Relaxed structures from a DFT study of a Si dangling bond (backed by two Si and one O) near the interface of HfO2 on Si(001)

They can include metastable forms and reference structures, such as a clean host or a free molecule. Learned potentials proposed many of the starting structures, and made any amorphous part.

A reaction's end (H6Hf39O90Si104), relaxed in HSE06:
239
Lattice="10.8885 0 0 0 10.8885 0 -0.3885 -0.5417 31.6355" pbc="T T T"
H 4.136 6.74 0.249
O 1.26 9.438 0.234
O 1.218 4.156 0.3
Si 7.639 8.385 0.396
Si 0.095 10.563 0.417
Si 5.382 10.724 0.448
Si 2.422 3.075 0.558
Si 2.336 8.289 0.639
Si -0.004 5.185 0.66
Si 7.504 3.136 0.779
Si 5.899 4.912 0.756
H 4.05 6.574 0.978
Si 1.231 1.341 1.703
Si 9.312 9.49 1.712
Si 6.558 1.319 1.884
Si 4.015 4.07 1.947
Si 1.166 6.755 1.946
Si 6.723 6.775 1.908
Si 3.926 9.498 1.855
Si 9.336 4.026 1.956
Si 8.019 -0.032 3.148
Si 2.555 0.011 3.167
Si 10.746 2.612 3.181
Si 5.287 8.12 3.216
Si 10.645 8.154 3.187
Si 5.237 2.634 3.311
Si 2.607 5.437 3.26
Si 8.077 5.47 3.311
Si 1.214 4.024 4.542
Si 1.166 9.52 4.516
Si 6.664 9.5 4.538
Si 3.878 1.296 4.636
Si 9.367 1.3 4.558
Si 6.644 4.059 4.579
Si 3.923 6.801 4.617
Si 9.407 6.809 4.657
Si 5.294 -0.056 5.927
Si 10.711 -0.044 5.928
Si 8.014 2.684 5.914
Si 5.279 5.412 5.948
Si 10.775 5.401 5.933
Si 2.526 8.164 5.913
Si 7.997 8.16 5.946
Si 2.539 2.69 5.956
Si 1.172 1.327 7.288
Si 6.646 1.323 7.287
Si 3.914 4.05 7.311
Si 9.38 4.049 7.265
Si 1.216 6.773 7.308
Si 6.643 6.787 7.287
Si 3.913 9.49 7.275
Si 9.358 9.499 7.315
Si 2.556 -0.03 8.615
Si 10.718 2.696 8.643
Si 8.021 5.42 8.608
Si 5.261 8.126 8.639
Si 7.995 -0.032 8.671
Si 5.284 2.68 8.654
Si 2.566 5.414 8.682
Si 10.717 8.124 8.658
Si 3.891 1.315 9.999
Si 9.367 1.347 10.007
Si 1.184 4.04 10.026
Si 6.665 4.076 9.968
Si 9.358 6.749 10.015
Si 3.941 6.77 10.033
Si 1.216 9.498 9.982
Si 6.604 9.485 10.012
Si -0.129 -0.013 11.328
Si 8.021 2.745 11.336
Si 7.946 8.081 11.347
Si 5.228 -0.043 11.37
Si 2.545 2.668 11.381
Si 5.31 5.389 11.368
Si 10.723 5.403 11.394
Si 2.565 8.146 11.355
Si 6.582 1.422 12.612
Si 9.352 9.488 12.57
Si 3.937 4.024 12.708
Si 1.242 6.765 12.711
Si 1.195 1.318 12.781
Si 9.366 4.054 12.783
Si 6.626 6.723 12.793
Si 3.882 9.48 12.777
Si 7.985 0.036 13.792
Si 10.686 8.142 13.94
Si 5.27 2.689 14.114
Si 2.644 5.405 14.074
Si 5.218 8.076 14.124
Si 2.541 -0.037 14.178
Si -0.126 2.719 14.153
Si 7.996 5.365 14.19
Si 6.677 9.588 15.137
Si 9.24 1.31 15.281
Si 9.466 6.765 15.394
Si 1.114 9.411 15.411
Si 3.961 1.3 15.543
Si 1.309 4.088 15.496
Si 6.59 4.02 15.585
Si 3.92 6.711 15.612
Si 8.111 8.343 16.42
Si 10.322 10.593 16.546
Si 1.981 7.605 16.628
Si 5.546 -0.017 16.732
Si 0.331 5.859 16.697
Si 7.678 2.286 16.753
Si 2.908 2.958 16.869
Si 5.137 5.198 17.086
O 9.174 9.483 17.188
O 6.633 1.105 17.293
O 6.979 7.662 17.322
O 4.024 4.014 17.539
H 8.376 2.825 17.944
O 10.585 0.416 18.008
H 2.182 8.034 18.03
O 4.996 9.904 17.955
O -0.034 5.414 18.205
O 2.336 2.313 18.254
O 5.722 5.756 18.511
Hf 5.97 8.002 19.025
Hf 9.222 10.232 19.298
Hf 0.992 1.401 19.447
O 7.713 8.98 19.408
O 1.671 10.303 19.535
O 3.904 7.901 19.572
Hf 3.676 10.009 19.705
O 10.569 2.84 19.777
O 8.079 0.893 19.886
O 4.327 1.071 19.943
O 8.578 6.148 19.858
O 5.967 3.017 20.05
Hf 10.112 4.858 19.957
Hf 3.939 3.178 20.222
O 10.102 8.755 20.308
O 2.481 4.572 20.489
Hf 6.826 4.957 20.452
O 8.504 3.778 20.647
O 5.485 9.735 20.619
O 6.513 7.122 20.727
O 10.484 0.384 20.766
Hf 6.242 0.898 20.781
O 2.086 1.988 21.053
O 4.811 5.066 21.056
Hf 3.334 6.627 21.136
Hf 8.372 7.851 21.167
Hf 9.207 2.012 21.372
O 0.337 5.286 21.539
Hf 0.85 9.588 21.471
O 1.513 7.655 21.577
O 2.939 10.082 21.627
O 7.609 9.902 21.893
O 7.313 1.936 22.191
O 4.034 2.895 22.247
Hf 1.655 3.823 22.282
O 4.418 7.679 22.323
O 9.135 6.369 22.425
O -0.227 2.83 22.55
O 6.897 4.951 22.499
O 5.234 0.48 22.645
Hf 3.186 0.876 22.739
Hf 5.692 9.122 22.758
O 3.033 5.453 22.934
O 10.186 8.752 22.855
Hf 0.155 6.779 22.999
Hf 5.01 4.547 23.227
O 7.41 7.972 23.24
O 1.078 -0.23 23.256
O 9.234 0.768 23.394
O 2.031 2.27 23.67
Hf 8.613 9.764 23.714
Hf 7.835 6.021 24.024
Hf 0.205 1.493 24.083
Hf 6.764 1.498 24.098
O 0.864 5.061 24.061
O 1.633 7.742 24.348
O 5.961 3.252 24.409
O 6.664 10.365 24.429
O 3.305 -0.248 24.487
O 5.736 6 24.52
O 9.932 6.664 24.843
O 4.971 8.588 24.761
Hf 2.613 6.009 24.953
O 3.665 4.263 25.089
O 8.548 4.431 25.222
Hf 1.653 9.594 25.258
O 0.245 2.873 25.537
O 5.123 1.339 25.602
O 8.847 9.62 25.705
O 0.736 0.423 25.786
O 7.979 1.523 25.763
Hf 10.517 4.818 25.772
O 7.654 7.054 25.847
Hf 4.786 10.275 25.89
Hf 5.681 7.258 26.112
Hf 4.387 3.01 26.397
O 3.663 6.83 26.504
O 1.415 5.675 26.552
Hf 9.418 7.786 26.572
O 0.337 8.745 26.718
O 3.053 9.497 26.776
Hf 7.808 3.294 26.856
O 5.946 4.186 26.908
O 6.218 9.191 27.057
Hf 8.018 -0.127 27.313
O 2.516 2.711 27.342
Hf 0.49 1.84 27.354
O 9.787 3.397 27.357
O 9.901 6.003 27.514
O 4.503 0.316 27.944
O 9.829 0.508 27.853
O 7.116 1.704 28.03
Hf 2.34 6.665 28.13
O 6.111 6.732 28.133
O 8.911 8.916 28.215
O 1.437 0.232 28.551
O 7.837 4.328 28.738
O 3.683 5.297 28.731
Hf -0.077 9.747 28.704
O 4.735 2.948 28.76
Hf 3.116 9.934 28.78
Hf 5.862 4.877 28.896
Hf 10.096 4.631 29.023
O 1.628 8.474 28.975
O 0.538 2.981 29.088
O 6.939 -0.446 29.179
Hf 2.51 3.617 29.166
O 1.207 5.364 29.182
Hf 6.353 8.485 29.189
Hf 5.644 1.162 29.275
O 4.372 8.462 29.264
O 7.484 7.372 30.504
O 10.187 10.3 30.521
O 4.479 0.003 30.676
O 2.777 2.434 30.754
O 5.441 4.778 30.826
H 7.341 2.243 30.944
O 9.785 5.096 30.924
H 2.433 7.213 30.986
O 6.093 9.021 31.602

A reaction's end (H6Hf39O90Si104), relaxed in HSE06:
239
Lattice="10.8885 0 0 0 10.8885 0 -0.3885 -0.5417 31.6355" pbc="T T T"
O 6.581 9.665 0.137
O 1.362 9.384 0.209
O 1.206 4.178 0.339
Si 0.173 10.492 0.421
Si 7.669 8.438 0.467
Si 2.398 3.082 0.609
Si 5.487 10.825 0.575
Si 5.818 4.999 0.709
Si -0.008 5.225 0.674
Si 7.458 3.223 0.795
Si 2.391 8.282 0.845
Si 1.219 1.337 1.724
Si 9.363 9.509 1.763
Si 6.685 6.819 1.907
Si 3.966 9.59 1.937
Si 6.606 1.417 2.001
Si 3.989 4.131 1.958
Si 9.311 4.079 1.964
Si 1.118 6.781 2.046
Si 8.069 0.018 3.196
Si 2.555 0.064 3.227
Si 10.724 2.641 3.183
Si 2.598 5.47 3.305
Si 8.042 5.513 3.323
Si 5.291 8.162 3.258
Si 10.628 8.185 3.279
Si 5.226 2.721 3.36
Si 9.387 1.344 4.61
Si 1.201 4.045 4.561
Si 6.639 4.116 4.629
Si 6.682 9.543 4.564
Si 1.175 9.557 4.568
Si 3.874 1.362 4.675
Si 3.923 6.841 4.652
Si 9.365 6.837 4.702
Si 5.296 -0.013 5.942
Si 8.011 2.722 5.945
Si 10.758 5.427 5.95
Si 10.724 -0.005 5.975
Si 2.525 2.733 5.996
Si 5.275 5.461 5.993
Si 2.53 8.196 5.953
Si 7.984 8.201 5.993
Si 1.177 1.362 7.332
Si 6.644 1.357 7.312
Si 3.907 4.09 7.342
Si 9.376 4.081 7.296
Si 1.205 6.8 7.327
Si 6.634 6.83 7.332
Si 3.92 9.529 7.299
Si 9.36 9.535 7.346
Si 2.562 0.001 8.644
Si 8.018 5.454 8.634
Si 7.991 0.001 8.696
Si 5.278 2.711 8.676
Si 10.713 2.728 8.673
Si 2.556 5.448 8.707
Si 5.254 8.166 8.673
Si 10.714 8.152 8.682
Si 3.893 1.345 10.025
Si 9.363 1.375 10.03
Si 6.663 4.105 9.987
Si 9.358 6.778 10.039
Si 1.217 9.523 10
Si 6.603 9.517 10.038
Si 1.182 4.069 10.05
Si 3.934 6.802 10.055
Si -0.131 0.011 11.342
Si 5.227 -0.015 11.392
Si 2.542 2.695 11.401
Si 8.017 2.771 11.353
Si 5.305 5.416 11.382
Si 10.721 5.429 11.415
Si 7.943 8.107 11.367
Si 2.56 8.172 11.376
Si 6.581 1.448 12.628
Si 9.353 9.511 12.583
Si 3.937 4.048 12.722
Si 1.241 6.786 12.728
Si 1.192 1.34 12.794
Si 9.364 4.075 12.797
Si 6.623 6.745 12.807
Si 3.881 9.503 12.792
Si 7.984 0.059 13.799
Si 10.684 8.161 13.948
Si 5.267 2.71 14.125
Si 2.645 5.425 14.087
Si 5.214 8.095 14.136
Si 2.538 -0.017 14.187
Si -0.13 2.738 14.164
Si 7.992 5.382 14.199
Si 6.678 9.605 15.138
Si 9.237 1.329 15.291
Si 9.466 6.778 15.396
Si 1.117 9.425 15.413
Si 3.96 1.315 15.549
Si 1.312 4.102 15.502
Si 6.591 4.032 15.593
Si 3.92 6.729 15.625
Si 8.106 8.35 16.413
Si 10.321 10.601 16.536
Si 1.979 7.621 16.635
Si 5.544 -0.007 16.731
Si 0.333 5.873 16.694
Si 7.673 2.297 16.765
Si 2.91 2.971 16.874
Si 5.139 5.208 17.086
O 9.175 9.489 17.179
O 6.625 1.117 17.302
O 6.971 7.667 17.31
O 4.026 4.026 17.549
O 4.992 9.904 17.945
O 10.59 0.416 18
H 8.369 2.835 17.958
H 2.165 8.05 18.038
O -0.03 5.418 18.199
O 2.352 2.321 18.266
O 5.735 5.758 18.509
Hf 5.974 8 19.02
Hf 9.232 10.211 19.282
Hf 0.996 1.384 19.432
O 7.724 8.963 19.397
O 1.669 10.283 19.517
O 3.903 7.882 19.559
Hf 3.672 9.988 19.687
O 10.575 2.826 19.76
O 8.575 6.139 19.84
O 8.083 0.868 19.857
O 4.317 1.052 19.931
Hf 10.107 4.845 19.936
O 5.961 2.999 20.017
Hf 3.932 3.161 20.189
O 10.112 8.73 20.288
Hf 6.823 4.951 20.42
O 2.475 4.553 20.472
O 8.497 3.761 20.61
O 5.487 9.717 20.594
Hf 6.241 0.886 20.742
O 6.515 7.121 20.726
O 10.489 0.364 20.753
O 2.084 1.967 21.039
O 4.808 5.045 21.027
Hf 3.332 6.599 21.115
Hf 8.381 7.833 21.16
Hf 9.21 1.998 21.336
Hf 0.851 9.556 21.449
O 0.33 5.259 21.519
O 1.511 7.626 21.561
O 2.939 10.066 21.611
O 7.61 9.862 21.882
O 7.323 1.915 22.138
O 4.039 2.872 22.221
Hf 1.648 3.792 22.26
O 4.411 7.655 22.304
O 9.128 6.339 22.413
O -0.234 2.799 22.534
O 6.894 4.967 22.458
O 5.254 0.464 22.618
Hf 3.207 0.867 22.708
Hf 5.695 9.089 22.732
O 10.17 8.715 22.829
O 3.035 5.412 22.915
Hf 0.148 6.741 22.981
O 1.065 -0.29 23.25
Hf 5.028 4.512 23.201
O 7.409 7.948 23.253
O 9.216 0.745 23.379
O 2.025 2.233 23.643
Hf 8.611 9.733 23.701
Hf 6.791 1.489 24.049
O 0.857 5.011 24.03
Hf 7.823 5.987 24.013
Hf 0.204 1.447 24.054
O 6.078 3.263 24.308
O 1.623 7.689 24.325
O 6.654 10.356 24.428
O 3.313 -0.255 24.454
O 5.715 5.983 24.504
O 4.973 8.581 24.73
O 9.922 6.612 24.824
Hf 2.616 5.946 24.913
O 3.682 4.202 25.091
O 8.546 4.387 25.192
Hf 1.661 9.554 25.202
O 0.237 2.81 25.521
O 5.112 1.394 25.568
O 7.993 1.475 25.737
Hf 10.499 4.748 25.742
O 8.859 9.558 25.683
O 0.722 0.363 25.76
Hf 4.831 10.302 25.831
O 7.638 6.985 25.869
Hf 5.66 7.253 26.086
Hf 4.314 2.983 26.485
O 1.399 5.577 26.497
O 3.631 6.825 26.457
Hf 9.424 7.727 26.544
O 0.344 8.691 26.701
O 3.092 9.456 26.691
Hf 7.788 3.241 26.826
O 5.942 4.116 26.887
O 6.251 9.181 27.007
Hf 8.021 -0.155 27.271
Hf 0.453 1.763 27.334
O 9.767 3.343 27.336
O 2.465 2.548 27.366
O 9.932 5.946 27.509
O 4.521 0.295 27.904
O 9.842 0.402 27.852
O 7.167 1.671 28.015
Hf 2.313 6.502 28.061
O 6.006 6.714 28.146
O 8.896 8.811 28.21
O 3.651 4.989 28.354
O 1.427 0.147 28.543
Hf 3.108 9.872 28.636
O 7.818 4.314 28.727
Hf -0.068 9.647 28.694
O 4.766 2.855 28.8
Hf 5.831 4.82 28.856
O 1.713 8.361 28.908
Hf 10.065 4.569 29.017
O 7.032 -0.468 29.144
O 0.483 2.895 29.085
Hf 6.497 8.474 29.144
Hf 2.459 3.486 29.175
O 1.24 5.25 29.204
Hf 5.678 1.094 29.277
O 4.566 8.745 29.388
H 3.779 7.183 29.766
H 3.547 6.482 29.949
O 10.233 10.185 30.523
O 7.502 7.422 30.57
O 2.729 2.383 30.801
O 5.279 4.851 30.773
O 4.699 0.218 30.855
O 9.808 5.104 30.91
H 7.308 2.279 30.977
H 2.622 6.961 31.402
